Relaxed point defects in Al17P18H3 (Cm)

Each is one defect in a periodic cell, named by the atoms that it adds and removes. Nearby atoms may have rearranged, and its site needn't be the most stable one. Unless it was free, the lattice is the bulk crystal's, which may come from another functional.

One P vacancy (Al34H6P35, charge -2, atomic moments summing to 0.3 μB), loosely relaxed in r2SCAN:
75
Lattice="-10.073 5.8194 -0.0206 -10.073 -5.8194 -0.0206 -3.3319 5.8194 12.7483" pbc="T T T"
Al -3.416 -1.951 0.019
Al -16.854 -1.876 -0.015
Al -13.447 -0.03 -0.021
Al -10.054 1.867 -0.018
Al -3.413 1.929 0.038
Al -6.745 0.003 0.067
H -9.911 5.852 1.159
P -10.097 -1.992 2.327
P -16.788 1.879 2.318
P -10.12 1.883 2.325
P -13.477 -0.076 2.367
P -3.399 1.901 2.415
P -6.813 3.764 2.411
P -13.474 3.862 2.376
P -6.787 0.022 2.47
P -10.069 5.788 2.567
Al -7.84 -1.989 3.087
Al -11.24 -3.876 3.201
Al -14.653 -1.994 3.187
Al -17.838 -0.064 3.189
Al -11.222 -0.046 3.155
Al -14.558 1.896 3.152
Al -11.228 3.793 3.17
Al -4.525 -0.031 3.293
Al -8.022 1.896 3.577
P -11.13 0.022 5.527
P -14.481 1.915 5.544
P -17.971 3.734 5.46
P -11.051 3.807 5.533
P -4.5 3.833 5.605
P -14.573 5.756 5.603
P -7.786 5.807 5.589
P -11.186 7.746 5.577
H -17.277 4.912 5.802
Al -9.545 1.934 5.995
Al -10.121 -1.931 6.349
Al -13.365 -0.052 6.328
Al -16.717 1.903 6.337
Al -13.33 3.902 6.269
Al -10.042 5.791 6.334
Al -13.458 7.658 6.299
Al -6.771 3.806 6.391
H -7.962 2.691 6.569
H -16.689 5.834 7.494
P -10.006 1.904 8.601
P -13.358 -0.016 8.733
P -16.766 1.94 8.72
P -20.14 3.867 8.717
P -13.361 3.862 8.684
P -10.04 5.796 8.736
P -13.396 7.738 8.71
P -6.662 3.898 8.782
P -16.756 5.823 8.913
Al -14.503 1.937 9.436
Al -11.116 3.796 9.498
Al -4.425 3.876 9.501
Al -14.455 5.79 9.53
Al -11.164 7.737 9.541
Al -11.102 0.046 9.6
Al -7.859 1.995 9.558
Al -17.924 3.843 9.553
Al -7.804 5.815 9.556
P -14.618 2.069 11.832
P -17.911 3.856 11.938
P -11.127 3.863 11.916
P -21.314 5.815 11.916
P -14.526 5.789 11.914
P -17.882 7.747 11.93
P -11.156 7.756 11.932
P -14.605 9.535 11.866
P -7.835 5.822 11.958
H -13.807 0.974 12.226
H -13.836 10.608 12.348
Al -13.367 3.888 12.698
Al -20.151 7.662 12.662

One P vacancy (Al34H6P35, charge -4, atomic moments summing to 0.3 μB), loosely relaxed in r2SCAN:
75
Lattice="-10.073 5.8194 -0.0206 -10.073 -5.8194 -0.0206 -3.3319 5.8194 12.7483" pbc="T T T"
Al -10.068 -1.858 0.004
Al -16.779 -1.842 -0.023
Al -6.719 0.007 0.005
Al -10.062 1.885 0.016
Al -13.506 3.859 0.041
Al -3.423 1.983 0.077
Al -13.423 0.038 0.565
H -9.971 5.802 1.178
P -16.749 1.921 2.343
P -10.117 -1.928 2.363
P -6.714 -0.011 2.399
P -10.155 1.843 2.379
P -3.407 1.999 2.434
P -13.493 3.778 2.405
P -6.617 3.89 2.379
P -10.081 5.784 2.587
Al -11.774 -0.131 2.942
Al -14.397 1.381 2.956
Al -7.866 -1.99 3.055
Al -14.243 -1.369 3.051
Al -17.82 -0.014 3.131
Al -7.869 1.982 3.055
Al -11.243 -3.835 3.155
Al -11.254 3.78 3.158
Al -4.442 -0.015 3.252
P -11.203 0.008 5.489
P -14.501 1.932 5.489
P -7.916 2.113 5.474
P -17.993 3.73 5.452
P -4.425 3.908 5.544
P -11.18 3.878 5.567
P -14.616 5.827 5.578
P -7.808 5.836 5.568
P -11.185 7.773 5.568
H -7.104 1.016 5.852
H -17.241 4.842 5.855
Al -16.702 1.917 6.315
Al -3.394 1.9 6.301
Al -13.47 3.931 6.273
Al -6.637 3.93 6.332
Al -10.06 5.827 6.348
Al -10.133 -1.895 6.362
Al -13.408 0.013 6.363
Al -10.126 1.904 6.361
H -16.689 5.818 7.564
P -16.792 1.953 8.719
P -20.135 3.883 8.741
P -13.415 3.889 8.695
P -6.72 3.866 8.729
P -13.412 7.74 8.702
P -13.396 -0.003 8.78
P -10.065 1.928 8.754
P -10.06 5.816 8.755
P -16.768 5.823 8.975
Al -14.539 1.959 9.471
Al -4.469 3.858 9.484
Al -11.189 3.871 9.555
Al -14.459 5.818 9.625
Al -7.809 5.818 9.558
Al -11.189 7.766 9.561
Al -11.152 -0.001 9.661
Al -7.862 1.992 9.657
Al -17.925 3.846 9.653
P -14.627 2.118 11.856
P -11.153 3.877 11.943
P -14.628 9.548 11.856
P -17.847 3.946 12.009
P -21.312 5.827 11.959
P -14.569 5.842 11.972
P -7.798 5.839 11.952
P -17.864 7.738 11.979
P -11.148 7.791 11.952
H -13.812 1.03 12.248
H -13.873 10.658 12.254
Al -20.122 7.685 12.71

One H vacancy (Al34H5P36, charge +1), relaxed in r2SCAN:
75
Lattice="-10.073 5.8194 -0.0206 -10.073 -5.8194 -0.0206 -3.3319 5.8194 12.7483" pbc="T T T"
Al -6.765 -3.869 0.029
Al -10.07 -1.89 -0.006
Al -3.446 -1.945 0.023
Al -13.449 0.002 -0.004
Al -6.721 0.005 0.002
Al -10.063 1.9 -0.005
Al -3.439 1.956 0.025
Al -6.756 3.884 0.023
P -9.999 5.808 2.346
P -10.082 -1.945 2.363
P -13.423 -0.01 2.374
P -6.704 -0.01 2.395
P -16.763 1.938 2.374
P -10.077 1.923 2.363
P -3.355 1.934 2.394
P -13.427 3.87 2.369
P -6.693 3.872 2.39
Al -11.165 -3.916 3.115
Al -7.839 -1.953 3.12
Al -7.834 1.942 3.116
Al -11.166 3.891 3.113
Al -14.534 -1.944 3.174
Al -17.888 -0.004 3.156
Al -11.189 -0.008 3.173
Al -4.455 -0.01 3.212
Al -14.53 1.928 3.175
P -7.908 2.093 5.502
P -17.992 3.744 5.49
P -11.172 3.896 5.517
P -14.518 5.823 5.535
P -11.181 7.748 5.526
P -11.181 0.007 5.564
P -14.518 1.945 5.561
P -4.45 3.895 5.582
P -7.822 5.839 5.569
H -7.126 0.995 5.928
H -17.281 4.87 5.932
Al -3.378 1.913 6.34
Al -13.434 3.922 6.318
Al -10.068 5.821 6.349
Al -10.137 -1.947 6.387
Al -13.412 0.006 6.371
Al -16.75 1.912 6.351
Al -10.118 1.95 6.384
Al -6.686 3.933 6.361
H -16.693 5.817 7.525
P -16.794 1.938 8.729
P -13.408 3.873 8.717
P -6.728 3.866 8.741
P -10.063 5.81 8.74
P -13.409 7.748 8.716
P -13.434 -0.011 8.772
P -10.087 1.929 8.771
P -20.163 3.876 8.753
P -16.767 5.811 8.937
Al -14.549 1.951 9.49
Al -4.484 3.853 9.5
Al -7.828 5.814 9.544
Al -11.184 7.741 9.548
Al -11.209 -0.005 9.609
Al -7.865 1.969 9.581
Al -17.937 3.838 9.561
Al -11.184 3.886 9.551
Al -14.47 5.811 9.559
P -14.633 2.097 11.877
P -17.923 3.902 11.936
P -11.172 3.896 11.94
P -14.537 5.829 11.934
P -7.819 5.827 11.933
P -17.925 7.746 11.938
P -11.168 7.76 11.937
P -14.631 9.548 11.868
P -21.218 5.826 11.977
H -13.929 0.992 12.394
H -13.948 10.667 12.371

One H vacancy (Al34H5P36, charge -1), loosely relaxed in r2SCAN:
75
Lattice="-10.073 5.8194 -0.0206 -10.073 -5.8194 -0.0206 -3.3319 5.8194 12.7483" pbc="T T T"
Al -10.051 -1.91 -0.004
Al -13.437 0 -0.008
Al -6.716 0.005 0.001
Al -10.05 1.919 0.002
Al -13.48 3.88 0.03
Al -3.396 1.939 0.05
P -16.793 1.913 2.332
P -10.101 5.81 2.295
P -10.102 -1.962 2.37
P -13.438 -0.009 2.379
P -6.708 -0.007 2.396
P -10.102 1.949 2.376
P -3.37 1.929 2.421
P -13.45 3.877 2.401
P -6.723 3.896 2.353
Al -7.847 -1.966 3.086
Al -18 -0.002 3.108
Al -7.846 1.959 3.088
Al -11.17 -3.962 3.167
Al -14.57 -1.947 3.165
Al -11.191 -0.005 3.165
Al -14.568 1.934 3.167
Al -11.177 3.953 3.169
Al -4.468 -0.002 3.285
P -7.914 2.101 5.485
P -17.994 3.729 5.465
P -7.837 5.834 5.546
P -11.181 0.007 5.562
P -14.522 1.954 5.562
P -11.19 3.887 5.567
P -4.453 3.877 5.582
P -14.651 5.826 5.6
P -11.195 7.762 5.566
H -7.106 1.009 5.892
H -17.245 4.838 5.891
Al -16.759 1.896 6.336
Al -6.692 3.941 6.35
Al -13.452 3.969 6.305
Al -13.453 7.68 6.306
Al -10.124 -1.95 6.381
Al -13.422 0.002 6.362
Al -10.115 1.955 6.382
Al -10.073 5.823 6.355
H -16.651 5.817 7.545
P -16.779 1.931 8.723
P -20.143 3.874 8.738
P -13.412 3.881 8.715
P -6.708 3.873 8.739
P -13.412 7.745 8.716
P -13.39 -0.009 8.758
P -10.066 1.934 8.759
P -10.059 5.813 8.754
P -16.77 5.812 8.955
Al -14.527 1.943 9.484
Al -4.458 3.868 9.507
Al -11.145 -0.002 9.646
Al -7.852 1.982 9.598
Al -17.926 3.827 9.576
Al -11.184 3.879 9.552
Al -14.47 5.815 9.581
Al -7.82 5.814 9.554
Al -11.184 7.752 9.552
P -14.604 2.075 11.868
P -11.149 3.878 11.943
P -21.33 5.826 11.935
P -7.805 5.824 11.946
P -11.151 7.775 11.943
P -14.613 9.572 11.876
P -17.886 3.875 11.95
P -14.515 5.827 11.958
P -17.892 7.768 11.952
H -13.829 0.994 12.361
H -13.892 10.657 12.402
Al -20.162 3.973 12.683
Al -20.163 7.675 12.682

One interstitial Al atom (Al35H6P36, charge +1), loosely relaxed in r2SCAN:
77
Lattice="-10.073 5.8194 -0.0206 -10.073 -5.8194 -0.0206 -3.3319 5.8194 12.7483" pbc="T T T"
Al -3.436 -1.913 0.033
Al -13.459 0.028 -0.014
Al -6.738 0.029 0.012
Al -3.4 1.952 0.069
H -9.895 5.815 1.158
P -10.083 -1.91 2.34
P -16.781 1.937 2.327
P -10.12 1.966 2.336
P -13.435 0.027 2.37
P -6.729 0.022 2.411
P -3.352 1.957 2.439
P -13.469 3.925 2.398
P -6.712 3.901 2.363
P -10.047 5.828 2.569
Al -7.839 -1.954 3.092
Al -7.878 1.986 3.067
Al -11.182 -3.82 3.172
Al -14.553 -1.908 3.157
Al -17.833 0.012 3.206
Al -11.197 0.022 3.159
Al -4.5 0.047 3.249
Al -14.561 1.963 3.166
Al -11.237 3.873 3.19
P -7.973 2.088 5.456
P -17.93 3.729 5.468
P -10.993 7.808 5.545
P -11.166 0.034 5.552
P -14.511 1.98 5.559
P -11.191 3.94 5.569
P -4.391 3.901 5.566
P -7.746 5.775 5.602
P -14.499 5.895 5.602
H -7.438 0.814 5.731
H -17.078 4.797 5.812
Al -13.205 7.786 6.222
Al -10.036 -1.86 6.414
Al -13.398 0.036 6.367
Al -16.736 1.884 6.366
Al -10.155 1.991 6.384
Al -6.625 3.839 6.41
Al -13.425 3.944 6.352
Al -9.988 5.818 6.381
Al -5.634 1.486 7.227
H -17.045 5.42 7.584
P -16.79 1.957 8.746
P -13.401 3.861 8.73
P -13.449 7.753 8.656
P -13.406 -0.002 8.76
P -10.098 1.932 8.758
P -20.153 3.898 8.766
P -6.754 3.92 8.77
P -10.065 5.829 8.759
P -16.817 5.797 8.932
Al -14.546 1.937 9.496
Al -4.497 3.89 9.486
Al -7.897 2.016 9.583
Al -11.17 3.891 9.562
Al -14.451 5.774 9.563
Al -7.837 5.866 9.602
Al -11.186 7.762 9.554
Al -11.183 0.008 9.672
Al -17.969 3.776 9.667
P -14.646 9.577 11.848
P -14.615 2.108 11.875
P -11.149 3.898 11.944
P -14.55 5.853 11.923
P -17.905 7.785 11.936
P -11.173 7.794 11.941
P -17.907 3.884 12.01
P -21.367 5.844 11.972
P -7.831 5.86 11.984
H -13.88 10.682 12.248
H -13.791 1.029 12.289
Al -13.385 3.95 12.711
Al -20.188 3.985 12.695
Al -20.169 7.694 12.677
Al -13.405 7.756 12.71

One interstitial Al atom (Al35H6P36, charge +3), loosely relaxed in r2SCAN:
77
Lattice="-10.073 5.8194 -0.0206 -10.073 -5.8194 -0.0206 -3.3319 5.8194 12.7483" pbc="T T T"
Al -6.703 -3.811 0.001
Al -10.019 -1.956 0.028
Al -3.444 -1.907 0.034
Al -6.733 0.019 0.013
Al -10.048 2.003 0.002
Al -6.791 3.881 -0.004
Al -13.496 0.101 0.066
Al -3.409 1.884 0.055
H -10.143 5.869 1.14
P -16.806 1.943 2.337
P -6.736 3.888 2.345
P -10.117 -1.955 2.368
P -13.465 0.006 2.399
P -6.732 -0.002 2.385
P -3.405 1.922 2.404
P -10.118 1.951 2.35
P -13.489 3.899 2.375
P -10.111 5.818 2.548
Al -7.865 -1.94 3.104
Al -11.209 0.003 3.141
Al -7.863 1.94 3.096
Al -11.259 -3.85 3.197
Al -14.578 -1.948 3.151
Al -17.887 0.016 3.154
Al -14.582 1.963 3.173
Al -11.277 3.851 3.197
Al -4.517 -0.001 3.296
P -11.202 0.026 5.519
P -7.928 2.104 5.474
P -18.017 3.758 5.465
P -4.482 3.886 5.545
P -14.544 1.972 5.556
P -11.233 3.901 5.574
P -14.725 5.836 5.611
P -7.851 5.856 5.553
P -11.232 7.761 5.557
H -7.131 1.016 5.909
H -17.31 4.894 5.886
Al -10.158 -1.935 6.297
Al -13.442 0.007 6.28
Al -16.772 1.934 6.308
Al -3.425 1.869 6.257
Al -10.13 1.964 6.33
Al -6.712 3.944 6.312
Al -13.505 3.99 6.283
Al -10.096 5.832 6.337
H -16.371 5.572 7.595
P -13.398 7.821 8.645
P -13.416 -0.046 8.683
P -16.797 1.933 8.722
P -10.068 1.947 8.708
P -20.232 3.883 8.662
P -13.459 3.883 8.742
P -6.736 3.87 8.694
P -10.084 5.816 8.727
P -16.726 5.733 8.982
Al -14.511 1.855 9.423
Al -18.074 3.788 9.448
Al -11.192 0.032 9.462
Al -7.857 1.983 9.541
Al -11.186 3.884 9.537
Al -4.512 3.872 9.464
Al -7.855 5.795 9.538
Al -14.36 5.94 9.511
Al -11.197 7.744 9.512
Al -15.677 3.984 10.838
P -14.652 2.119 11.793
P -21.086 5.87 11.815
P -14.663 9.581 11.828
P -17.868 3.896 11.905
P -11.165 3.912 11.919
P -7.847 5.833 11.919
P -17.898 7.794 11.896
P -11.179 7.771 11.9
P -14.532 5.819 11.955
H -22.426 5.911 12.277
H -13.995 10.737 12.258

One interstitial Al atom (Al35H6P36, charge -1), loosely relaxed in r2SCAN:
77
Lattice="-10.073 5.8194 -0.0206 -10.073 -5.8194 -0.0206 -3.3319 5.8194 12.7483" pbc="T T T"
Al -10.099 -1.919 -0.006
Al -13.496 -0.032 -0.017
Al -10.104 1.864 -0.01
Al -13.513 3.856 0.033
Al -6.75 -0.03 0.058
Al -3.449 1.934 0.06
H -9.977 5.767 1.212
P -10.122 -1.979 2.377
P -13.483 -0.039 2.37
P -6.717 -0.036 2.443
P -16.816 1.896 2.352
P -10.13 1.892 2.369
P -3.388 1.907 2.433
P -13.462 3.843 2.408
P -6.741 3.867 2.357
P -10.098 5.771 2.627
Al -7.869 -1.986 3.133
Al -7.873 1.941 3.094
Al -14.595 -1.974 3.191
Al -17.872 -0.032 3.23
Al -11.253 -0.043 3.17
Al -14.59 1.904 3.19
Al -11.246 -3.877 3.255
Al -4.463 -0.035 3.306
Al -11.246 3.786 3.271
P -11.294 -0.057 5.535
P -7.9 2.059 5.466
P -17.989 3.714 5.513
P -14.557 1.928 5.58
P -11.128 3.756 5.642
P -4.484 3.822 5.602
P -14.578 5.766 5.596
P -7.836 5.794 5.623
P -11.162 7.737 5.624
H -6.977 0.995 5.707
H -17.088 4.756 5.858
Al -13.413 3.902 6.328
Al -13.441 7.648 6.343
Al -13.49 -0.035 6.375
Al -16.78 1.875 6.398
Al -6.702 3.872 6.413
Al -10.094 5.759 6.4
Al -10.139 -1.894 6.456
Al -10.045 1.715 6.454
H -5.749 1.688 7.618
Al -8.436 -0.155 7.746
P -16.442 6.409 8.348
P -13.424 3.858 8.735
P -13.411 7.746 8.738
P -13.438 -0.011 8.773
P -10.065 1.862 8.827
P -16.834 1.975 8.771
P -20.287 3.753 8.809
P -6.746 3.981 8.785
P -10.092 5.762 8.796
Al -14.581 1.941 9.481
Al -4.493 3.855 9.494
Al -14.492 5.819 9.528
Al -7.789 2.024 9.622
Al -11.201 3.837 9.606
Al -17.994 3.915 9.572
Al -7.86 5.877 9.6
Al -11.256 7.653 9.619
Al -11.214 -0.07 9.683
P -14.656 2.069 11.875
P -14.587 5.793 11.918
P -14.652 9.527 11.87
P -17.941 3.859 11.96
P -11.189 3.853 11.993
P -21.393 5.795 11.991
P -7.847 5.81 11.993
P -17.928 7.745 11.967
P -11.193 7.724 12.002
H -13.851 0.979 12.289
H -13.893 10.62 12.309
Al -20.197 3.936 12.685
Al -20.199 7.648 12.694

One interstitial Al atom (Al35H6P36, charge -3), loosely relaxed in r2SCAN:
77
Lattice="-10.073 5.8194 -0.0206 -10.073 -5.8194 -0.0206 -3.3319 5.8194 12.7483" pbc="T T T"
Al -3.18 -1.83 -0.007
Al -6.726 -0.061 -0.001
Al -13.569 0.055 -0.015
Al -16.776 1.829 -0.021
Al -3.449 1.827 0.033
Al -6.803 3.862 0.018
H -10.084 5.724 1.18
P -16.784 1.919 2.344
P -10.103 1.932 2.347
P -10.1 -1.959 2.361
P -13.455 0 2.362
P -6.71 -0.021 2.403
P -3.385 1.892 2.405
P -13.424 3.909 2.367
P -6.711 3.863 2.379
P -10.08 5.789 2.592
Al -14.539 -1.956 3.138
Al -7.84 -1.968 3.101
Al -11.21 -0.002 3.143
Al -7.853 1.936 3.11
Al -14.536 1.965 3.115
Al -11.24 -3.862 3.189
Al -17.849 -0.014 3.156
Al -11.233 3.822 3.225
Al -4.462 -0.024 3.29
P -14.532 1.964 5.533
P -7.926 2.117 5.504
P -18.016 3.711 5.477
P -11.2 0.003 5.55
P -11.203 3.878 5.597
P -4.454 3.871 5.564
P -14.646 5.821 5.599
P -7.838 5.826 5.566
P -11.212 7.74 5.566
H -7.174 0.995 5.936
H -17.31 4.854 5.917
Al -13.471 3.964 6.34
Al -13.473 7.677 6.337
Al -10.152 -1.963 6.381
Al -13.447 0.008 6.363
Al -16.754 1.896 6.371
Al -10.125 1.946 6.42
Al -6.674 3.939 6.394
Al -10.081 5.811 6.39
H -16.436 5.839 7.516
P -13.427 -0.014 8.746
P -16.837 1.978 8.74
P -20.19 3.836 8.722
P -13.436 3.892 8.747
P -13.433 7.752 8.739
P -10.071 1.925 8.796
P -6.711 3.888 8.763
P -10.072 5.797 8.779
P -16.758 5.846 8.91
Al -14.576 1.938 9.465
Al -11.17 -0.036 9.62
Al -7.842 1.967 9.648
Al -11.193 3.853 9.576
Al -4.489 3.869 9.599
Al -17.992 3.96 9.611
Al -14.505 5.832 9.623
Al -7.81 5.825 9.561
Al -11.209 7.734 9.575
Al -19.101 5.91 11.302
P -14.645 2.082 11.862
P -7.823 5.766 11.944
P -14.409 9.792 11.915
H -12.896 10.684 11.862
P -17.904 3.761 11.981
P -11.165 3.816 11.967
P -21.554 5.657 11.956
P -14.599 5.823 11.987
P -11.193 7.7 11.97
P -17.768 7.989 11.983
H -13.884 0.962 12.263
Al -13.412 3.926 12.722
Al -13.487 7.791 12.685

One interstitial Al atom (Al35H6P36, charge +2, atomic moments summing to 0.4 μB), loosely relaxed in r2SCAN:
77
Lattice="-10.073 5.8194 -0.0206 -10.073 -5.8194 -0.0206 -3.3319 5.8194 12.7483" pbc="T T T"
Al -6.701 -3.816 -0.01
Al -10.022 -1.981 0.028
Al -3.44 -1.913 0.022
Al -6.736 0.015 0.009
Al -13.496 0.088 0.03
Al -10.054 1.951 0
Al -6.767 3.857 0.004
Al -3.39 1.873 0.055
H -10.142 5.877 1.144
P -16.809 1.945 2.332
P -10.116 -1.945 2.371
P -13.468 0.012 2.38
P -6.732 0.004 2.388
P -3.407 1.933 2.405
P -10.121 1.953 2.352
P -13.487 3.899 2.367
P -6.743 3.893 2.355
P -10.114 5.824 2.554
Al -7.863 -1.938 3.108
Al -11.218 0.009 3.145
Al -7.871 1.949 3.098
Al -11.261 -3.842 3.203
Al -14.583 -1.936 3.153
Al -17.891 0.02 3.16
Al -14.582 1.962 3.17
Al -11.275 3.853 3.196
Al -4.507 0.002 3.294
P -11.199 0.02 5.525
P -7.937 2.116 5.47
P -18.008 3.749 5.468
P -4.478 3.887 5.548
P -14.542 1.965 5.553
P -11.227 3.903 5.568
P -14.7 5.834 5.6
P -7.853 5.857 5.553
P -11.23 7.769 5.561
H -7.128 1.025 5.867
H -17.293 4.881 5.879
Al -10.147 -1.937 6.325
Al -13.437 0.004 6.3
Al -16.766 1.925 6.333
Al -3.42 1.871 6.286
Al -10.137 1.965 6.341
Al -6.71 3.95 6.319
Al -13.497 3.98 6.298
Al -10.097 5.837 6.343
H -16.608 5.843 7.48
P -13.405 -0.063 8.701
P -16.778 1.946 8.735
P -10.096 1.963 8.714
P -20.173 3.866 8.679
P -13.462 3.875 8.735
P -6.734 3.911 8.698
P -10.083 5.824 8.731
P -13.407 7.78 8.666
P -16.796 5.868 8.89
Al -11.167 0.005 9.452
Al -14.496 1.849 9.451
Al -7.879 2.031 9.521
Al -4.501 3.847 9.458
Al -17.968 3.875 9.454
Al -11.214 3.899 9.521
Al -7.85 5.831 9.529
Al -14.485 5.889 9.476
Al -11.201 7.756 9.508
Al -15.613 3.824 10.961
P -21.063 5.852 11.811
P -14.655 9.547 11.828
P -14.566 1.965 11.887
P -17.884 3.896 11.899
P -11.17 3.908 11.913
P -14.545 5.803 11.922
P -7.847 5.833 11.918
P -17.902 7.801 11.887
P -11.183 7.763 11.904
H -22.408 5.902 12.262
H -13.977 10.694 12.266

One interstitial Al atom (Al35H6P36, charge -2, atomic moments summing to 0.2 μB), loosely relaxed in r2SCAN:
77
Lattice="-10.073 5.8194 -0.0206 -10.073 -5.8194 -0.0206 -3.3319 5.8194 12.7483" pbc="T T T"
Al -10.058 -1.901 -0.021
Al -6.715 -0.059 0
Al -13.508 0.059 -0.011
Al -16.777 1.825 -0.017
Al -3.445 1.86 0.038
Al -6.81 3.863 0.016
Al -13.251 3.976 -0.028
H -10.087 5.724 1.177
P -16.786 1.915 2.348
P -10.105 1.931 2.349
P -10.098 -1.96 2.366
P -13.453 -0.005 2.368
P -6.711 -0.019 2.403
P -3.389 1.902 2.412
P -13.429 3.904 2.368
P -6.718 3.866 2.381
P -10.093 5.789 2.589
Al -7.843 -1.966 3.111
Al -7.862 1.933 3.116
Al -14.543 1.961 3.128
Al -11.244 -3.86 3.197
Al -14.549 -1.953 3.157
Al -17.864 -0.011 3.165
Al -11.209 -0.003 3.154
Al -11.243 3.818 3.231
Al -4.468 -0.025 3.296
P -14.538 1.963 5.538
P -7.925 2.107 5.511
P -18.017 3.711 5.483
P -11.202 0 5.556
P -11.203 3.869 5.602
P -4.458 3.869 5.573
P -14.647 5.816 5.602
P -7.845 5.825 5.571
P -11.216 7.739 5.57
H -7.145 1.004 5.931
H -17.304 4.842 5.926
Al -13.471 3.96 6.341
Al -13.475 7.674 6.338
Al -10.153 -1.965 6.384
Al -13.448 0.008 6.362
Al -16.761 1.893 6.371
Al -10.124 1.937 6.423
Al -6.682 3.939 6.395
Al -10.086 5.809 6.392
H -16.406 5.837 7.507
P -13.443 -0.012 8.743
P -16.839 1.974 8.739
P -20.19 3.839 8.723
P -13.432 3.887 8.744
P -13.435 7.754 8.736
P -10.073 1.922 8.797
P -6.715 3.889 8.764
P -10.074 5.798 8.777
P -16.743 5.841 8.895
Al -14.58 1.944 9.465
Al -11.201 -0.04 9.6
Al -7.835 1.956 9.631
Al -11.191 3.854 9.568
Al -4.493 3.864 9.6
Al -17.985 3.96 9.589
Al -14.493 5.828 9.616
Al -7.816 5.826 9.561
Al -11.21 7.734 9.567
Al -19.131 5.906 11.255
H -12.922 10.692 11.846
P -14.646 2.098 11.86
P -7.812 5.781 11.948
P -14.407 9.79 11.915
P -17.903 3.815 11.97
P -11.15 3.813 11.962
P -21.553 5.67 11.952
P -14.561 5.824 11.982
P -11.184 7.701 11.964
P -17.766 7.95 11.979
H -13.914 0.965 12.277
Al -13.471 7.798 12.688

One interstitial P atom (Al34H6P37, charge +1), relaxed in r2SCAN:
77
Lattice="-10.073 5.8194 -0.0206 -10.073 -5.8194 -0.0206 -3.3319 5.8194 12.7483" pbc="T T T"
Al -3.439 -1.947 -0.008
Al -3.42 1.913 -0.001
H -9.952 5.82 1.138
P -10.109 -1.937 2.315
P -6.757 -0.022 2.34
P -16.805 1.922 2.293
P -10.106 1.94 2.334
P -13.444 3.875 2.345
P -6.724 3.913 2.323
P -13.447 0.019 2.354
P -3.363 1.966 2.357
P -10.084 5.82 2.547
Al -4.493 0.022 3.017
Al -7.843 1.974 3.001
Al -7.876 -1.989 3.079
Al -14.571 -1.914 3.119
Al -11.208 -0.001 3.14
Al -14.59 1.949 3.13
Al -11.223 -3.833 3.164
Al -17.87 0.011 3.166
Al -11.226 3.846 3.172
P -7.795 2.152 5.373
P -18.052 3.662 5.43
P -14.449 5.972 5.361
P -11.173 0.017 5.533
P -14.571 1.984 5.527
P -4.454 3.951 5.536
P -11.172 7.776 5.539
P -11.205 3.89 5.556
P -7.857 5.861 5.556
H -17.365 4.851 5.895
P -6.347 0.716 6.197
Al -13.417 0.059 6.34
Al -3.301 2.035 6.322
Al -13.487 3.919 6.326
Al -6.687 4.002 6.327
Al -10.126 -1.939 6.382
Al -16.796 1.914 6.351
Al -10.055 1.925 6.356
Al -10.086 5.831 6.366
H -5.84 1.598 7.189
H -16.995 5.529 7.775
P -13.44 -0.009 8.728
P -16.836 1.919 8.724
P -10.1 1.906 8.729
P -6.763 3.832 8.705
P -20.197 3.863 8.737
P -13.461 3.882 8.696
P -10.104 5.806 8.741
P -13.476 7.72 8.68
P -16.882 5.71 9.19
Al -14.584 1.935 9.448
Al -11.213 3.86 9.511
Al -4.512 3.859 9.451
Al -7.857 5.785 9.52
Al -11.241 7.743 9.527
Al -11.21 -0.016 9.629
Al -7.912 1.954 9.618
Al -14.538 5.791 9.577
Al -18.026 3.738 9.682
P -14.634 2.088 11.826
P -14.653 9.543 11.817
P -11.184 3.862 11.898
P -21.395 5.821 11.932
P -14.562 5.827 11.942
P -7.842 5.807 11.913
P -11.19 7.77 11.914
P -17.951 3.832 12.018
P -17.936 7.764 11.956
H -13.812 1.004 12.219
H -13.91 10.665 12.232
Al -10.131 1.851 12.669
Al -13.41 3.921 12.69
Al -20.219 3.966 12.665
Al -16.817 5.806 12.719
Al -10.09 5.81 12.684
Al -13.413 7.726 12.703

One interstitial P atom (Al34H6P37, charge +3), loosely relaxed in r2SCAN:
77
Lattice="-10.073 5.8194 -0.0206 -10.073 -5.8194 -0.0206 -3.3319 5.8194 12.7483" pbc="T T T"
Al -6.692 -3.828 0.019
Al -6.732 -0.007 0.033
Al -10.029 1.986 0.045
Al -6.796 3.838 0.048
Al -9.968 -1.939 0.079
Al -3.443 -1.92 0.052
Al -13.511 0.121 0.064
Al -3.454 1.842 0.115
H -10.146 5.876 1.15
P -10.12 -1.943 2.402
P -13.468 0.01 2.4
P -6.734 0 2.403
P -16.809 1.944 2.352
P -3.408 1.934 2.443
P -10.118 1.951 2.378
P -13.492 3.899 2.389
P -6.734 3.886 2.381
P -10.115 5.825 2.559
Al -7.859 -1.94 3.13
Al -7.865 1.941 3.125
Al -11.256 -3.848 3.229
Al -14.579 -1.931 3.189
Al -17.892 0.021 3.172
Al -11.222 0.013 3.175
Al -14.585 1.963 3.189
Al -11.28 3.857 3.211
Al -4.517 -0.004 3.317
P -11.206 0.025 5.548
P -7.937 2.116 5.49
P -18.015 3.753 5.484
P -14.539 1.967 5.569
P -11.226 3.905 5.578
P -4.477 3.894 5.577
P -14.707 5.844 5.619
P -7.857 5.857 5.561
P -11.23 7.771 5.581
H -7.127 1.024 5.883
H -17.29 4.885 5.891
Al -10.151 -1.931 6.342
Al -13.441 0.011 6.332
Al -16.769 1.927 6.323
Al -3.419 1.876 6.306
Al -13.497 3.988 6.289
Al -6.712 3.953 6.331
Al -10.137 1.967 6.354
Al -10.098 5.837 6.353
H -16.598 5.849 7.485
P -13.416 -0.036 8.745
P -16.798 1.947 8.732
P -10.093 1.964 8.726
P -20.179 3.871 8.697
P -13.44 3.894 8.731
P -6.735 3.914 8.71
P -10.082 5.828 8.74
P -13.413 7.782 8.687
P -16.799 5.876 8.892
Al -14.525 1.907 9.403
Al -17.963 3.881 9.433
Al -11.168 0.011 9.46
Al -7.877 2.033 9.521
Al -11.2 3.9 9.517
Al -4.505 3.853 9.464
Al -7.854 5.828 9.531
Al -14.495 5.878 9.465
Al -11.204 7.756 9.507
P -15.619 3.824 11.081
P -21.037 5.838 11.824
P -14.666 9.536 11.836
P -14.636 2.076 11.889
P -17.82 3.891 11.88
P -11.154 3.888 11.912
P -14.57 5.761 11.904
P -7.85 5.816 11.922
P -11.173 7.741 11.912
P -17.906 7.807 11.889
H -22.375 5.843 12.3
H -13.967 10.666 12.298
